Relaxed surfaces of KSc12Mg12B42 (P6/mmm)

Miller indices refer to the conventional cell with roughly a = 5.4 Å, c = 31.4 Å. A slab's termination, or an adsorbate's site, needn't be the most stable one. Unless it was free, the lattice is the bulk crystal's, which may come from another functional.

A (20-25) slab (210 B, 5 K, 60 Mg and 60 Sc atoms), relaxed in r2SCAN+rVV10 with the first 128 atoms held:
335
Lattice="5.403 0 0 2.7015 66.8978 0 0 0 26.4259" pbc="T T F"
B 4.503 32.081 11.207
B 6.303 32.081 11.207
B 3.602 54.314 11.183
B 7.204 54.314 11.183
Sc 5.403 18.969 11.307
Mg 2.701 41.32 11.326
Sc 5.403 63.655 11.34
B 1.801 28.267 11.448
B 3.602 28.267 11.448
B 4.506 50.532 11.436
B 6.3 50.532 11.436
B 0.902 6.001 11.464
B 4.501 6.001 11.464
Mg 2.701 15.214 11.57
Sc 5.403 37.568 11.591
Sc 2.701 59.776 11.557
B 1.801 2.219 11.714
B 3.602 2.219 11.714
B 4.502 24.453 11.689
B 6.304 24.453 11.689
K 5.403 11.406 11.814
Mg 2.701 33.74 11.826
Mg 5.403 55.97 11.801
B 1.801 20.593 11.913
B 3.602 20.593 11.913
B 3.602 65.257 11.938
B 7.204 65.257 11.938
Sc 2.701 52.142 12.037
Mg 2.701 7.598 12.057
Sc 5.403 29.934 12.07
B 0.902 16.811 12.164
B 4.501 16.811 12.164
B 1.804 39.178 12.192
B 3.599 39.178 12.192
B 4.502 61.443 12.179
B 6.303 61.443 12.179
Sc 5.403 3.843 12.32
Sc 2.701 26.055 12.287
Mg 5.403 48.39 12.301
B 4.503 35.396 12.444
B 6.303 35.396 12.444
B 3.602 57.629 12.42
B 7.204 57.629 12.42
Mg 5.403 22.249 12.531
Mg 2.701 0.018 12.557
B 4.502 53.769 12.644
B 6.304 53.769 12.644
B 1.801 31.536 12.669
B 3.602 31.536 12.669
Sc 2.701 18.424 12.768
Mg 5.403 40.707 12.763
Sc 2.701 63.11 12.801
B 1.799 5.457 12.92
B 3.604 5.457 12.92
B 4.502 27.721 12.91
B 6.303 27.721 12.91
B 3.604 49.986 12.899
B 7.202 49.986 12.899
Sc 5.403 59.231 13.018
Mg 5.403 14.736 13.057
Sc 2.701 37.019 13.051
B 0.901 1.674 13.175
B 4.502 1.674 13.175
B 1.801 23.907 13.15
B 3.602 23.907 13.15
Mg 5.403 33.194 13.288
Mg 2.701 55.425 13.262
B 0.9 20.047 13.375
B 4.503 20.047 13.375
B 4.503 64.712 13.399
B 6.303 64.712 13.399
Mg 5.403 7.053 13.518
Sc 2.701 29.388 13.532
Sc 5.403 51.6 13.499
B 1.804 16.265 13.627
B 3.599 16.265 13.627
B 3.602 60.898 13.64
B 7.204 60.898 13.64
Sc 5.403 25.509 13.749
B 4.501 38.632 13.655
B 6.305 38.632 13.655
Sc 2.701 3.301 13.782
Mg 2.701 47.845 13.762
B 1.801 34.85 13.906
B 3.602 34.85 13.906
B 4.502 57.083 13.881
B 6.304 57.083 13.881
Mg 2.701 21.703 13.993
K 5.403 44.037 14.005
Mg 2.701 66.371 14.018
B 4.502 30.99 14.13
B 6.304 30.99 14.13
B 3.602 53.224 14.105
B 7.204 53.224 14.105
Sc 5.403 17.875 14.229
Mg 2.701 40.229 14.249
Sc 5.403 62.564 14.262
B 0.897 4.911 14.383
B 4.506 4.911 14.383
B 1.801 27.176 14.371
B 3.602 27.176 14.371
B 4.501 49.442 14.355
B 6.305 49.442 14.355
Mg 2.701 14.123 14.493
Sc 5.403 36.474 14.512
Sc 2.701 58.686 14.479
B 1.801 1.129 14.636
B 3.602 1.129 14.636
B 4.503 23.362 14.612
B 6.303 23.362 14.612
Mg 2.701 32.649 14.749
Mg 5.403 54.879 14.723
B 1.801 19.502 14.836
B 3.602 19.502 14.836
B 3.602 64.167 14.86
B 7.204 64.167 14.86
Mg 2.701 6.44 14.954
Sc 5.403 28.843 14.993
Sc 2.701 51.054 14.96
B 0.902 15.719 15.091
B 4.501 15.719 15.091
B 1.799 38.088 15.112
B 3.604 38.088 15.112
B 4.502 60.352 15.101
B 6.303 60.352 15.101
Sc 5.403 2.752 15.243
Sc 2.701 24.964 15.21
Mg 5.403 47.366 15.248
Mg 2.701 39.239 7.294
Mg 2.701 50.298 7.796
Sc 2.701 5.408 7.924
Sc 5.403 27.626 7.911
B 1.93 18.313 7.967
B 3.473 18.313 7.967
B 4.625 40.655 8.014
B 6.181 40.655 8.014
B 3.471 63.008 8.021
B 7.335 63.008 8.021
Mg 5.403 1.77 8.272
Sc 5.403 20.068 8.336
Mg 2.701 23.982 8.25
B 1.927 36.926 8.285
B 3.476 36.926 8.285
B 4.633 59.076 8.282
B 6.173 59.076 8.282
Sc 5.403 64.775 8.364
Sc 2.701 60.793 8.501
B 0.81 6.962 8.611
B 4.593 6.962 8.611
B 1.905 29.177 8.632
B 3.498 29.177 8.632
B 4.634 33.12 8.573
B 6.172 33.12 8.573
Sc 5.403 38.471 8.589
B 4.603 51.372 8.607
B 6.203 51.372 8.607
B 3.47 55.345 8.554
B 7.336 55.345 8.554
Mg 2.701 8.373 8.688
Mg 2.701 16.28 8.672
Mg 2.701 34.752 8.818
Mg 5.403 56.948 8.821
B 1.871 3.28 8.897
B 3.532 3.28 8.897
B 4.572 25.505 8.869
B 6.234 25.505 8.869
Sc 5.403 30.899 8.982
Sc 2.701 53.126 8.955
B 0.88 17.935 9.22
B 4.523 17.935 9.22
B 1.903 21.739 9.156
B 3.5 21.739 9.156
B 4.517 62.602 9.241
B 6.289 62.602 9.241
B 3.502 66.42 9.185
B 7.304 66.42 9.185
Sc 5.403 4.793 9.344
Sc 2.701 27.011 9.316
B 1.819 40.28 9.258
B 3.584 40.28 9.258
Mg 5.403 49.339 9.425
B 4.513 36.485 9.54
B 6.293 36.485 9.54
B 3.595 58.743 9.511
B 7.211 58.743 9.511
Mg 2.701 1.093 9.599
Mg 5.403 23.32 9.572
B 1.813 32.627 9.724
B 3.59 32.627 9.724
B 4.514 54.849 9.704
B 6.292 54.849 9.704
Mg 5.403 41.879 9.847
Sc 2.701 19.543 9.873
Sc 2.701 64.226 9.911
B 1.814 6.45 9.963
B 3.589 6.45 9.963
B 4.517 28.77 9.962
B 6.289 28.77 9.962
B 3.587 51.068 9.984
B 7.219 51.068 9.984
Mg 5.403 15.809 10.095
Sc 5.403 60.427 10.111
Sc 2.701 38.172 10.212
K 2.701 45.254 10.217
B 0.902 2.759 10.292
B 4.501 2.759 10.292
B 1.801 24.983 10.264
B 3.602 24.983 10.264
B 0.88 21.13 10.432
B 4.523 21.13 10.432
Mg 5.403 34.33 10.426
Mg 2.701 56.574 10.402
Mg 5.403 8.069 10.506
B 4.523 65.809 10.46
B 6.283 65.809 10.46
Sc 2.701 30.464 10.572
Sc 5.403 52.68 10.552
B 1.807 17.352 10.711
B 3.596 17.352 10.711
B 4.519 39.726 10.719
B 6.286 39.726 10.719
B 3.588 61.997 10.717
B 7.218 61.997 10.717
Mg 2.701 48.967 10.827
Sc 2.701 4.38 10.909
Sc 5.403 26.626 10.858
B 1.817 35.925 10.981
B 3.586 35.925 10.981
B 4.515 58.164 10.965
B 6.291 58.164 10.965
Mg 2.701 22.81 11.144
Mg 5.403 0.585 11.172
Mg 5.403 21.154 15.397
B 4.515 34.326 15.378
B 6.291 34.326 15.378
B 3.59 56.554 15.357
B 7.216 56.554 15.357
Mg 5.403 65.816 15.424
B 1.815 30.431 15.593
B 3.588 30.431 15.593
B 4.513 52.686 15.558
B 6.293 52.686 15.558
K 2.701 10.057 15.656
Sc 2.701 17.353 15.653
Mg 5.403 39.708 15.727
Sc 2.701 62.002 15.693
B 1.801 4.34 15.85
B 3.602 4.34 15.85
B 4.508 26.63 15.85
B 6.298 26.63 15.85
B 3.576 48.934 15.865
B 7.23 48.934 15.865
Mg 5.403 13.572 16.036
Sc 2.701 35.934 15.996
Sc 5.403 58.161 15.978
B 0.888 0.612 16.105
B 4.515 0.612 16.105
B 1.815 22.838 16.087
B 3.588 22.838 16.087
Mg 2.701 54.277 16.129
Mg 5.403 32.026 16.153
B 0.897 18.986 16.263
B 4.506 18.986 16.263
B 4.504 63.648 16.29
B 6.302 63.648 16.29
Sc 2.701 28.17 16.427
Sc 5.403 50.468 16.37
Mg 5.403 5.843 16.514
B 1.813 15.275 16.586
B 3.589 15.275 16.586
B 4.519 37.553 16.568
B 6.287 37.553 16.568
B 3.587 59.852 16.588
B 7.219 59.852 16.588
Sc 2.701 2.227 16.745
Sc 5.403 24.491 16.729
B 1.817 33.763 16.847
B 3.586 33.763 16.847
B 4.513 55.998 16.83
B 6.293 55.998 16.83
Mg 2.701 20.65 16.957
B 3.588 52.104 17.017
B 7.218 52.104 17.017
Mg 2.701 65.306 16.996
B 4.512 29.823 17.059
B 6.294 29.823 17.059
Mg 2.701 39.26 17.142
Mg 2.701 46.926 17.06
B 0.849 3.724 17.249
B 4.554 3.724 17.249
Sc 5.403 16.94 17.212
B 1.853 25.991 17.211
B 3.55 25.991 17.211
B 4.583 48.329 17.174
B 6.223 48.329 17.174
Sc 5.403 61.61 17.238
B 1.898 0.029 17.437
B 3.505 0.029 17.437
B 4.604 22.276 17.408
B 6.202 22.276 17.408
Sc 5.403 35.49 17.588
Sc 2.701 57.73 17.578
B 1.87 18.465 17.656
B 3.533 18.465 17.656
Mg 2.701 31.629 17.731
Mg 5.403 53.877 17.717
B 3.532 63.122 17.684
B 7.274 63.122 17.684
K 2.701 43.025 17.791
Mg 2.701 13.332 17.852
B 0.804 14.758 17.919
B 4.599 14.758 17.919
B 1.902 37.231 17.938
B 3.501 37.231 17.938
B 4.606 59.445 17.92
B 6.2 59.445 17.92
Sc 5.403 27.687 18.002
B 4.633 33.258 17.991
B 6.173 33.258 17.991
Sc 2.701 50.069 17.994
B 3.471 55.5 17.977
B 7.335 55.5 17.977
Mg 2.701 4.787 18.122
Sc 2.701 23.867 18.125
Mg 5.403 46.277 18.083
Sc 5.403 1.582 18.153
Mg 5.403 19.979 18.279
B 1.927 29.477 18.29
B 3.476 29.477 18.29
B 4.63 51.729 18.26
B 6.176 51.729 18.26
Mg 5.403 64.653 18.3
Sc 2.701 16.319 18.607
Sc 2.701 60.997 18.636
Mg 5.403 38.384 18.717

A (10-10) slab (126 B, 3 K, 36 Mg and 36 Sc atoms), relaxed in r2SCAN+rVV10 with the first 67 atoms held:
201
Lattice="5.403 0 0 0 31.3367 0 0 0 28.0379" pbc="T T F"
B 1.801 0 12.459
B 3.602 0 12.459
Sc 0 1.779 12.459
B 1.801 3.489 12.459
B 3.602 3.489 12.459
Mg 0 5.26 12.459
B 1.801 7.027 12.459
B 3.602 7.027 12.459
Sc 0 8.76 12.459
B 1.799 10.482 12.462
B 3.604 10.482 12.462
Mg 0 12.186 12.459
Mg 0 19.151 12.459
B 1.799 20.855 12.462
B 3.604 20.855 12.462
Sc 0 22.577 12.459
B 1.801 24.31 12.459
B 3.602 24.31 12.459
Mg 0 26.077 12.459
B 1.801 27.847 12.459
B 3.602 27.847 12.459
Sc 0 29.558 12.459
B 0.9 0 14.019
B 4.502 0 14.019
Sc 2.701 1.779 14.019
B 0.9 3.489 14.019
B 4.503 3.489 14.019
Mg 2.701 5.26 14.019
B 0.9 7.027 14.019
B 4.503 7.027 14.019
Sc 2.701 8.76 14.019
B 0.902 10.482 14.016
B 4.501 10.482 14.016
Mg 2.701 12.186 14.019
Mg 2.701 19.151 14.019
B 0.902 20.855 14.016
B 4.501 20.855 14.016
Sc 2.701 22.577 14.019
B 0.9 24.31 14.019
B 4.503 24.31 14.019
Mg 2.701 26.077 14.019
B 0.9 27.847 14.019
B 4.503 27.847 14.019
Sc 2.701 29.558 14.019
B 1.801 0 15.579
B 3.602 0 15.579
Sc 0 1.779 15.579
B 1.801 3.489 15.579
B 3.602 3.489 15.579
Mg 0 5.26 15.579
B 1.801 7.027 15.579
B 3.602 7.027 15.579
Sc 0 8.763 15.579
B 1.804 10.482 15.579
B 3.599 10.482 15.579
Mg 0 12.114 15.579
K 0 15.668 15.579
Mg 0 19.222 15.579
B 1.804 20.855 15.579
B 3.599 20.855 15.579
Sc 0 22.574 15.579
B 1.801 24.31 15.579
B 3.602 24.31 15.579
Mg 0 26.077 15.579
B 1.801 27.847 15.579
B 3.602 27.847 15.579
Sc 0 29.558 15.579
Mg 2.701 11.85 7.494
Mg 2.701 19.487 7.494
Sc 2.701 1.797 7.665
Mg 2.701 5.267 7.732
Sc 2.701 8.718 7.702
Sc 2.701 22.618 7.702
Mg 2.701 26.069 7.732
Sc 2.701 29.54 7.665
B 0.811 0 7.908
B 4.592 0 7.908
B 0.805 10.607 7.927
B 4.598 10.607 7.927
B 0.805 20.729 7.927
B 4.598 20.729 7.927
B 0.791 3.54 7.965
B 4.612 3.54 7.965
B 0.789 6.998 7.971
B 4.614 6.998 7.971
B 0.789 24.339 7.971
B 4.614 24.339 7.971
B 0.791 27.797 7.965
B 4.612 27.797 7.965
B 1.823 0 9.303
B 3.58 0 9.303
B 1.818 3.479 9.321
B 3.585 3.479 9.321
B 1.815 7.052 9.33
B 3.588 7.052 9.33
B 1.824 10.453 9.33
B 3.579 10.453 9.33
B 1.824 20.884 9.33
B 3.579 20.884 9.33
B 1.815 24.285 9.33
B 3.588 24.285 9.33
B 1.818 27.858 9.321
B 3.585 27.858 9.321
Sc 0 1.74 9.361
Mg 0 5.266 9.392
Sc 0 8.81 9.364
Mg 0 12.258 9.394
Mg 0 19.078 9.394
Sc 0 22.527 9.364
Mg 0 26.07 9.392
Sc 0 29.597 9.361
B 0.9 0 10.91
B 4.503 0 10.91
Sc 2.701 1.772 10.886
B 0.886 3.486 10.908
B 4.517 3.486 10.908
Mg 2.701 5.261 10.913
B 0.888 7.034 10.911
B 4.515 7.034 10.911
Sc 2.701 8.753 10.898
B 0.893 10.478 10.917
B 4.51 10.478 10.917
Mg 2.701 12.122 10.859
Mg 2.701 19.215 10.859
B 0.893 20.859 10.917
B 4.51 20.859 10.917
Sc 2.701 22.584 10.898
B 0.888 24.302 10.911
B 4.515 24.302 10.911
Mg 2.701 26.076 10.913
B 0.886 27.851 10.908
B 4.517 27.851 10.908
Sc 2.701 29.565 10.886
K 2.701 15.668 11.312
B 0.9 0 17.128
B 4.503 0 17.128
B 0.886 3.487 17.131
B 4.517 3.487 17.131
Mg 2.701 5.262 17.125
B 0.888 7.035 17.126
B 4.515 7.035 17.126
Sc 2.701 8.751 17.141
B 0.896 10.484 17.126
B 4.507 10.484 17.126
B 0.896 20.853 17.126
B 4.507 20.853 17.126
Sc 2.701 22.586 17.141
B 0.888 24.301 17.126
B 4.515 24.301 17.126
Mg 2.701 26.075 17.125
B 0.886 27.85 17.131
B 4.517 27.85 17.131
Sc 2.701 1.772 17.152
Mg 2.701 12.185 17.174
Mg 2.701 19.152 17.174
Sc 2.701 29.565 17.152
Mg 0 5.268 18.647
Mg 0 26.068 18.647
B 1.823 0 18.735
B 3.58 0 18.735
Sc 0 1.74 18.678
B 1.818 3.479 18.717
B 3.585 3.479 18.717
B 1.816 7.053 18.708
B 3.587 7.053 18.708
Sc 0 8.806 18.668
B 1.825 10.464 18.705
B 3.578 10.464 18.705
Mg 0 12.286 18.671
Mg 0 19.05 18.671
B 1.825 20.873 18.705
B 3.578 20.873 18.705
Sc 0 22.531 18.668
B 1.816 24.283 18.708
B 3.587 24.283 18.708
B 1.818 27.857 18.717
B 3.585 27.857 18.717
Sc 0 29.597 18.678
K 2.701 15.668 19.295
B 0.81 0 20.13
B 4.593 0 20.13
B 0.791 3.542 20.072
B 4.612 3.542 20.072
B 0.789 7.001 20.068
B 4.614 7.001 20.068
B 0.803 10.599 20.104
B 4.6 10.599 20.104
B 0.803 20.737 20.104
B 4.6 20.737 20.104
B 0.789 24.336 20.068
B 4.614 24.336 20.068
B 0.791 27.795 20.072
B 4.612 27.795 20.072
Mg 2.701 5.271 20.305
Sc 2.701 8.724 20.335
Sc 2.701 22.612 20.335
Mg 2.701 26.066 20.305
Sc 2.701 1.798 20.372
Sc 2.701 29.539 20.372
Mg 2.701 11.875 20.532
Mg 2.701 19.461 20.532

A (10-12) slab (126 B, 3 K, 36 Mg and 36 Sc atoms), relaxed in r2SCAN+rVV10:
201
Lattice="5.403 0 0 0 32.7042 0 0 0 28.5484" pbc="T T F"
Sc 2.701 6.861 7.727
Mg 2.701 18.057 7.744
Sc 2.701 28.576 7.8
B 1.928 1.498 7.998
B 3.475 1.498 7.998
B 1.928 23.221 8.088
B 3.475 23.221 8.088
Mg 0 3.289 8.248
Mg 2.701 9.899 8.213
B 0.805 8.502 8.289
B 4.598 8.502 8.289
Mg 0 24.997 8.329
B 0.796 30.205 8.376
B 4.607 30.205 8.376
B 0.799 19.2 8.455
B 4.604 19.2 8.455
Sc 2.701 31.984 8.571
Sc 2.701 21.003 8.665
B 1.871 4.889 8.903
B 3.532 4.889 8.903
B 1.869 26.62 8.969
B 3.534 26.62 8.969
B 0.883 1.079 9.173
B 4.52 1.079 9.173
Sc 0 6.395 9.206
B 0.885 22.805 9.266
B 4.518 22.805 9.266
Sc 0 28.106 9.262
Mg 0 17.228 9.436
B 1.814 8.076 9.656
B 3.589 8.076 9.656
B 1.814 29.905 9.735
B 3.589 29.905 9.735
Mg 2.701 2.81 9.809
B 1.815 19.004 9.856
B 3.588 19.004 9.856
Mg 2.701 24.542 9.89
Mg 0 9.832 10.072
Sc 0 31.658 10.178
B 0.901 4.432 10.307
B 4.502 4.432 10.307
K 2.701 13.356 10.343
Sc 0 20.664 10.275
B 0.902 26.155 10.376
B 4.501 26.155 10.376
B 1.813 0.591 10.676
B 3.59 0.591 10.676
Sc 2.701 6.112 10.811
B 1.812 22.317 10.766
B 3.591 22.317 10.766
Mg 2.701 16.979 10.867
Sc 2.701 27.851 10.86
B 0.891 7.748 11.177
B 4.512 7.748 11.177
Mg 0 2.308 11.257
Mg 0 24.033 11.337
B 0.883 29.51 11.27
B 4.52 29.51 11.27
B 0.888 18.567 11.358
B 4.515 18.567 11.358
Mg 2.701 9.416 11.544
Sc 2.701 31.222 11.689
B 1.807 3.996 11.801
B 3.596 3.996 11.801
Sc 2.701 20.248 11.791
B 1.807 25.72 11.869
B 3.596 25.72 11.869
B 0.902 0.163 12.165
B 4.501 0.163 12.165
Sc 0 5.68 12.25
B 0.901 21.889 12.256
B 4.502 21.889 12.256
Sc 0 27.385 12.306
Mg 0 16.493 12.393
Mg 2.701 1.884 12.732
B 1.801 7.378 12.701
B 3.602 7.378 12.701
B 1.802 18.137 12.838
B 3.601 18.137 12.838
Mg 2.701 23.611 12.813
B 1.798 29.111 12.774
B 3.605 29.111 12.774
Mg 0 8.949 13.098
Sc 0 30.822 13.232
B 0.899 3.579 13.284
B 4.504 3.579 13.284
Sc 0 19.823 13.313
B 0.897 25.308 13.364
B 4.506 25.308 13.364
B 1.803 32.477 13.677
B 3.6 32.477 13.677
Sc 2.701 5.287 13.76
B 1.805 21.494 13.765
B 3.598 21.494 13.765
Sc 2.701 26.964 13.819
Mg 2.701 16.061 13.903
Mg 0 1.473 14.234
B 0.895 6.953 14.205
B 4.508 6.953 14.205
K 0 12.335 14.274
B 0.895 17.718 14.343
B 4.508 17.718 14.343
Mg 0 23.198 14.315
B 0.895 28.687 14.274
B 4.508 28.687 14.274
Mg 2.701 8.609 14.645
Sc 2.701 30.411 14.729
B 1.805 3.177 14.783
B 3.598 3.177 14.783
Sc 2.701 19.384 14.788
B 1.803 24.898 14.872
B 3.6 24.898 14.872
Sc 0 4.848 15.236
B 0.897 32.067 15.184
B 4.506 32.067 15.184
B 0.899 21.091 15.264
B 4.504 21.091 15.264
Sc 0 26.553 15.317
Mg 0 15.722 15.45
Mg 2.701 1.06 15.736
B 1.802 6.533 15.711
B 3.601 6.533 15.711
B 1.801 17.293 15.847
B 3.602 17.293 15.847
Mg 2.701 22.787 15.816
B 1.798 28.264 15.774
B 3.605 28.264 15.774
Mg 0 8.178 16.156
Sc 0 29.99 16.243
B 0.901 2.782 16.293
B 4.502 2.782 16.293
Sc 0 18.99 16.299
B 0.902 24.508 16.383
B 4.501 24.508 16.383
B 1.807 20.675 16.748
B 3.596 20.675 16.748
B 1.807 31.655 16.68
B 3.596 31.655 16.68
Sc 2.701 4.423 16.758
Sc 2.701 26.153 16.859
Mg 2.701 15.255 17.005
Mg 0 0.638 17.211
B 0.888 6.103 17.19
B 4.515 6.103 17.19
Mg 0 22.362 17.292
B 0.883 27.865 17.279
B 4.52 27.865 17.279
B 0.891 16.923 17.371
B 4.512 16.923 17.371
Mg 2.701 7.692 17.681
Sc 2.701 18.559 17.738
Sc 2.701 29.524 17.688
B 1.812 2.354 17.783
B 3.591 2.354 17.783
B 1.813 24.08 17.872
B 3.59 24.08 17.872
K 2.701 11.314 18.205
B 0.901 20.239 18.241
B 4.502 20.239 18.241
B 0.902 31.22 18.172
B 4.501 31.22 18.172
Sc 0 4.007 18.274
Sc 0 25.717 18.37
Mg 0 14.839 18.477
Mg 2.701 0.129 18.659
B 1.815 5.667 18.692
B 3.588 5.667 18.692
Mg 2.701 21.86 18.739
B 1.814 27.47 18.813
B 3.589 27.47 18.813
B 1.814 16.595 18.892
B 3.589 16.595 18.892
Mg 0 7.443 19.113
B 0.885 1.866 19.282
B 4.518 1.866 19.282
Sc 0 18.276 19.342
Sc 0 29.269 19.287
B 0.883 23.591 19.376
B 4.52 23.591 19.376
B 1.871 19.782 19.645
B 3.532 19.782 19.645
B 1.869 30.754 19.58
B 3.534 30.754 19.58
Sc 2.701 3.667 19.883
Sc 2.701 25.391 19.978
B 0.799 5.471 20.093
B 4.604 5.471 20.093
B 0.796 27.17 20.172
B 4.607 27.17 20.172
Mg 0 32.378 20.219
Mg 2.701 14.772 20.336
B 0.805 16.169 20.259
B 4.598 16.169 20.259
Mg 0 21.382 20.3
B 1.928 1.45 20.46
B 3.475 1.45 20.46
B 1.928 23.173 20.55
B 3.475 23.173 20.55
Sc 2.701 28.799 20.748
Mg 2.701 6.613 20.804
Sc 2.701 17.809 20.821

A (10-13) slab (126 B, 3 K, 36 Mg and 36 Sc atoms), relaxed in r2SCAN+rVV10 with the first 67 atoms held:
201
Lattice="5.403 0 0 2.7015 34.3371 0 0 0 27.7142" pbc="T T F"
B 1.801 0.037 12.102
B 3.602 0.037 12.102
B 0.897 3.827 12.091
B 4.506 3.827 12.091
B 1.804 15.207 12.061
B 3.599 15.207 12.061
B 4.503 18.997 12.05
B 6.303 18.997 12.05
B 1.801 22.864 12.073
B 3.602 22.864 12.073
B 4.502 26.686 12.076
B 6.303 26.686 12.076
B 3.602 30.508 12.079
B 7.204 30.508 12.079
Sc 5.403 1.618 12.81
Mg 2.701 5.317 12.758
Mg 2.701 13.014 12.788
Sc 5.403 16.775 12.764
Mg 2.701 20.61 12.773
Sc 5.403 24.424 12.772
Sc 2.701 28.309 12.803
Mg 5.403 32.123 12.803
B 1.799 3.189 13.517
B 3.604 3.189 13.517
B 4.501 14.568 13.487
B 6.305 14.568 13.487
B 1.801 18.36 13.474
B 3.602 18.36 13.474
B 4.503 22.226 13.496
B 6.303 22.226 13.496
B 3.602 26.048 13.499
B 7.204 26.048 13.499
B 4.502 29.87 13.502
B 6.304 29.87 13.502
B 3.602 33.736 13.525
B 7.204 33.736 13.525
Sc 2.701 0.981 14.234
Mg 5.403 4.745 14.211
K 2.701 8.561 14.211
Mg 5.403 12.376 14.211
Sc 2.701 16.141 14.188
Mg 5.403 19.973 14.196
Sc 2.701 23.787 14.196
Sc 5.403 27.671 14.227
Mg 2.701 31.486 14.226
B 0.902 2.553 14.935
B 4.501 2.553 14.935
B 1.799 13.933 14.905
B 3.604 13.933 14.905
B 4.503 17.722 14.897
B 6.303 17.722 14.897
B 1.801 21.588 14.92
B 3.602 21.588 14.92
B 4.502 25.41 14.923
B 6.303 25.41 14.923
B 3.602 29.232 14.926
B 7.204 29.232 14.926
B 4.502 33.099 14.949
B 6.304 33.099 14.949
Mg 2.701 4.107 15.634
Sc 5.403 15.503 15.612
Mg 2.701 19.335 15.619
Sc 5.403 23.149 15.619
Mg 5.403 30.848 15.65
Sc 5.403 0.346 15.658
Mg 2.701 11.804 15.664
Sc 2.701 27.034 15.65
Mg 5.403 4.208 7.205
B 1.925 5.576 8.012
B 3.478 5.576 8.012
B 4.638 16.857 7.984
B 6.168 16.857 7.984
B 4.634 24.531 8.03
B 6.172 24.531 8.03
B 3.465 28.45 8.041
B 7.341 28.45 8.041
B 0.774 1.842 8.053
B 4.629 1.842 8.053
B 1.933 20.772 8.061
B 3.47 20.772 8.061
B 4.633 32.351 8.093
B 6.173 32.351 8.093
Sc 2.701 18.494 8.306
Sc 2.701 26.209 8.345
Mg 5.403 22.378 8.437
Sc 5.403 30.095 8.361
Mg 2.701 33.969 8.443
Sc 2.701 3.357 8.455
Mg 5.403 14.779 8.577
B 0.886 5.118 9.231
B 4.517 5.118 9.231
B 1.815 16.409 9.204
B 3.588 16.409 9.204
B 4.516 20.218 9.165
B 6.29 20.218 9.165
B 3.595 24.126 9.245
B 7.211 24.126 9.245
B 4.514 27.971 9.219
B 6.292 27.971 9.219
B 3.589 31.786 9.204
B 7.217 31.786 9.204
B 1.812 1.314 9.28
B 3.591 1.314 9.28
Mg 2.701 6.659 9.929
Sc 5.403 18.07 9.942
Sc 5.403 25.769 9.944
Mg 2.701 14.252 9.96
Mg 2.701 21.911 9.98
Sc 2.701 29.628 9.978
Mg 5.403 33.44 10.022
Sc 5.403 2.961 10.052
K 5.403 10.089 10.382
B 4.51 15.81 10.647
B 6.296 15.81 10.647
B 1.819 19.605 10.614
B 3.584 19.605 10.614
B 3.587 27.305 10.644
B 7.219 27.305 10.644
B 4.521 31.138 10.648
B 6.285 31.138 10.648
B 0.884 0.663 10.674
B 4.519 0.663 10.674
B 1.818 4.468 10.656
B 3.585 4.468 10.656
B 4.516 23.468 10.654
B 6.29 23.468 10.654
Mg 5.403 6.05 11.35
Sc 2.701 17.402 11.317
Sc 2.701 25.069 11.335
Sc 5.403 28.927 11.337
Sc 2.701 2.255 11.395
Mg 5.403 13.665 11.384
Mg 5.403 21.237 11.359
Mg 2.701 32.758 11.386
B 1.81 17.125 16.303
B 3.593 17.125 16.303
B 3.591 24.792 16.349
B 7.215 24.792 16.349
B 4.513 28.6 16.348
B 6.293 28.6 16.348
B 1.808 1.9 16.366
B 3.595 1.9 16.366
B 4.512 13.34 16.363
B 6.294 13.34 16.363
B 4.516 20.959 16.355
B 6.29 20.959 16.355
B 3.591 32.443 16.361
B 7.215 32.443 16.361
Sc 2.701 14.899 16.993
Mg 5.403 18.719 16.995
Sc 2.701 22.521 17.037
Sc 5.403 26.357 17.031
Mg 2.701 30.177 17.014
Sc 5.403 34.002 17.047
Mg 5.403 3.358 17.115
Mg 5.403 11.137 17.105
B 4.508 16.503 17.708
B 6.298 16.503 17.708
B 3.597 27.928 17.749
B 7.209 27.928 17.749
B 0.907 1.21 17.787
B 4.496 1.21 17.787
B 1.806 12.787 17.808
B 3.597 12.787 17.808
B 1.814 20.357 17.797
B 3.589 20.357 17.797
B 4.494 24.162 17.78
B 6.312 24.162 17.78
B 4.516 31.821 17.793
B 6.29 31.821 17.793
K 5.403 7.005 18.115
Sc 5.403 14.387 18.526
Mg 2.701 18.125 18.519
Sc 5.403 21.971 18.537
Sc 2.701 33.381 18.526
Mg 2.701 2.669 18.552
Sc 2.701 25.78 18.561
Mg 5.403 29.55 18.564
Mg 2.701 10.682 18.883
B 1.855 0.505 19.135
B 3.548 0.505 19.135
B 4.573 12.185 19.125
B 6.233 12.185 19.125
B 1.874 15.902 19.064
B 3.529 15.902 19.064
B 4.603 19.72 19.086
B 6.203 19.72 19.086
B 1.857 23.482 19.123
B 3.546 23.482 19.123
B 4.577 27.298 19.106
B 6.229 27.298 19.106
B 3.508 31.146 19.091
B 7.298 31.146 19.091
Mg 5.403 17.361 19.787
Mg 2.701 28.81 19.81
Sc 2.701 13.68 19.896
Sc 2.701 21.253 19.881
Sc 5.403 25.011 19.912
Sc 5.403 32.63 19.902
Mg 5.403 1.491 20.077
Mg 5.403 10.265 20.153
